Relaxed crystal structures

Gd4VO4Se4 (C2/m), relaxed in r2SCAN:
{"group": "C2/m", "cell": {"a": 15.894, "b": 3.773, "c": 9.57, "beta": 118.2}, "sites": [["Gd", "4i", 0.2228, 0, 0.3226], ["Gd", "4i", 0.4759, 0, 0.6707], ["V", "2a", 0, 0, 0], ["O", "4i", 0.0502, 0, 0.2161], ["O", "4i", 0.318, 0, 0.5917], ["Se", "4i", 0.1161, 0, 0.6327], ["Se", "4i", 0.381, 0, 0.9835]]}

Gd2VO2Se2 (C2/m), relaxed in r2SCAN:
{"group": "C2/m", "cell": {"a": 11.457, "b": 3.78, "c": 6.936, "beta": 121.65}, "sites": [["Gd", "4i", 0.1921, 0, 0.7478], ["V", "2a", 0, 0, 0], ["O", "4i", 0.202, 0, 0.0844], ["Se", "4i", 0.4383, 0, 0.682]]}

Gd2VO2Se2 (R-3m), relaxed in r2SCAN:
{"group": "R-3m", "cell": {"a": 3.868, "c": 29.597}, "sites": [["V", "3a", 0, 0, 0], ["Se", "6c", 0, 0, 0.3828], ["Gd", "6c", 0, 0, 0.2156], ["O", "6c", 0, 0, 0.1377]]}

Gd4VO4Se3 (P2/m), relaxed in r2SCAN:
{"group": "P2/m", "cell": {"a": 8.732, "b": 3.828, "c": 6.932, "beta": 109.87}, "sites": [["V", "1a", 0, 0, 0], ["O", "2m", 0.2414, 0, 0.0075], ["O", "2n", 0.367, 0.5, 0.8112], ["Gd", "2m", 0.229, 0, 0.6794], ["Gd", "2n", 0.3606, 0.5, 0.1492], ["Se", "2n", 0.0647, 0.5, 0.2939], ["Se", "1g", 0.5, 0, 0.5]]}

Gd2MgO2Se2 (R-3m), relaxed in r2SCAN:
{"group": "R-3m", "cell": {"a": 3.876, "c": 30.286}, "sites": [["Mg", "3a", 0, 0, 0], ["Se", "6c", 0, 0, 0.3848], ["Gd", "6c", 0, 0, 0.1189], ["O", "6c", 0, 0, 0.1953]]}

Gd2MgO2Se2 (R-3m), relaxed in r2SCAN:
{"group": "R-3m", "cell": {"a": 3.891, "c": 29.952}, "sites": [["Mg", "3a", 0, 0, 0], ["Se", "6c", 0, 0, 0.3845], ["Gd", "6c", 0, 0, 0.2148], ["O", "6c", 0, 0, 0.1379]]}

Gd2V2O2Se3 (R-3m), relaxed in r2SCAN:
{"group": "R-3m", "cell": {"a": 3.876, "c": 38.165}, "sites": [["Se", "3a", 0, 0, 0], ["V", "6c", 0, 0, 0.2952], ["Se", "6c", 0, 0, 0.4092], ["Gd", "6c", 0, 0, 0.1288], ["O", "6c", 0, 0, 0.1892]]}

Gd2VO2Se2 (R-3m), relaxed in r2SCAN:
{"group": "R-3m", "cell": {"a": 3.883, "c": 58.758}, "sites": [["Se", "3a", 0, 0, 0], ["Se", "3b", 0, 0, 0.5], ["V", "6c", 0, 0, 0.3087], ["Se", "6c", 0, 0, 0.3825], ["Gd", "6c", 0, 0, 0.0835], ["Gd", "6c", 0, 0, 0.2006], ["O", "6c", 0, 0, 0.2398], ["O", "6c", 0, 0, 0.1227]]}

Gd2V2O2Se3 (P63/mmc), relaxed in r2SCAN:
{"group": "P6_3/mmc", "cell": {"a": 3.85, "c": 25.657}, "sites": [["Se", "2c", "1/3", "2/3", 0.25], ["Se", "4e", 0, 0, 0.1356], ["V", "4f", "1/3", "2/3", 0.8072], ["Gd", "4f", "1/3", "2/3", 0.0566], ["O", "4f", "1/3", "2/3", 0.9665]]}

Gd4V3O4Se5 (R-3m), relaxed in r2SCAN:
{"group": "R-3m", "cell": {"a": 3.853, "c": 68.675}, "sites": [["Se", "3a", 0, 0, 0], ["V", "3b", 0, 0, 0.5], ["V", "6c", 0, 0, 0.3557], ["Se", "6c", 0, 0, 0.2898], ["Se", "6c", 0, 0, 0.1881], ["Gd", "6c", 0, 0, 0.0731], ["Gd", "6c", 0, 0, 0.4487], ["O", "6c", 0, 0, 0.415], ["O", "6c", 0, 0, 0.1069]]}

Gd2V2O2Se3 (P3m1), relaxed in r2SCAN:
{"group": "P3m1", "cell": {"a": 3.846, "c": 12.88}, "sites": [["Gd", "1b", "1/3", "2/3", 0.1131], ["Gd", "1c", "2/3", "1/3", 0.8871], ["O", "1b", "1/3", "2/3", 0.9329], ["O", "1c", "2/3", "1/3", 0.0676], ["Se", "1a", 0, 0, 0.2725], ["Se", "1c", "2/3", "1/3", 0.501], ["Se", "1a", 0, 0, 0.7294], ["V", "1b", "1/3", "2/3", 0.3867], ["V", "1b", "1/3", "2/3", 0.6152]]}

Gd2V2O2Se3 (C2/m), relaxed in r2SCAN:
{"group": "C2/m", "cell": {"a": 12.369, "b": 3.805, "c": 8.307, "beta": 122.62}, "sites": [["Se", "2a", 0, 0, 0], ["Se", "4i", 0.3628, 0, 0.2533], ["V", "4i", 0.6768, 0, 0.1035], ["O", "4i", 0.6832, 0, 0.3595], ["Gd", "4i", 0.108, 0, 0.4058]]}
